Relaxed crystal structures

Cs2MnF5 (I4mm), relaxed in r2SCAN+U:
{"group": "I4mm", "cell": {"a": 6.458, "c": 8.578}, "sites": [["Mn", "2a", 0, 0, 0.0294], ["Cs", "4b", 0, 0.5, 0.2642], ["F", "2a", 0, 0, 0.2565], ["F", "8c", 0.2007, 0.2007, 0.0021]]}

Cs2MnF4 (Pnma), relaxed in r2SCAN+U:
{"group": "Pnma", "cell": {"a": 8.439, "b": 6.457, "c": 11.579}, "sites": [["Mn", "4c", 0.2128, 0.25, 0.4237], ["Cs", "4c", 0.6384, 0.25, 0.4231], ["Cs", "4c", 0.991, 0.25, 0.6966], ["F", "4c", 0.9804, 0.25, 0.4212], ["F", "4c", 0.3177, 0.25, 0.5782], ["F", "8d", 0.3112, 0.0039, 0.3518]]}

CsMnF6 (Pa-3), relaxed in r2SCAN+U:
{"group": "Pa-3", "cell": {"a": 8.218}, "sites": [["Mn", "4a", 0, 0, 0], ["Cs", "4b", 0.5, 0.5, 0.5], ["F", "24d", 0.1397, 0.1464, 0.9287]]}

FrMnF6 (Pbca), relaxed in r2SCAN+U:
{"group": "Pbca", "cell": {"a": 8.197, "b": 8.34, "c": 8.331}, "sites": [["Fr", "4a", 0, 0, 0], ["Mn", "4b", 0, 0, 0.5], ["F", "8c", 0.0788, 0.1357, 0.3569], ["F", "8c", 0.1399, 0.6468, 0.9341], ["F", "8c", 0.1441, 0.069, 0.6414]]}

MnThF6 (Fm-3m), relaxed in r2SCAN+U:
{"group": "Fm-3m", "cell": {"a": 8.702}, "sites": [["Mn", "4a", 0, 0, 0], ["Th", "4b", 0.5, 0.5, 0.5], ["F", "24e", 0.243, 0, 0]]}

MnZrF6 (P42/m), relaxed in r2SCAN+U:
{"group": "P4_2/m", "cell": {"a": 5.005, "c": 7.55}, "sites": [["Mn", "2a", 0, 0, 0], ["Zr", "2f", 0.5, 0.5, 0.25], ["F", "4j", 0.3443, 0.3065, 0], ["F", "8k", 0.199, 0.7409, 0.1742]]}
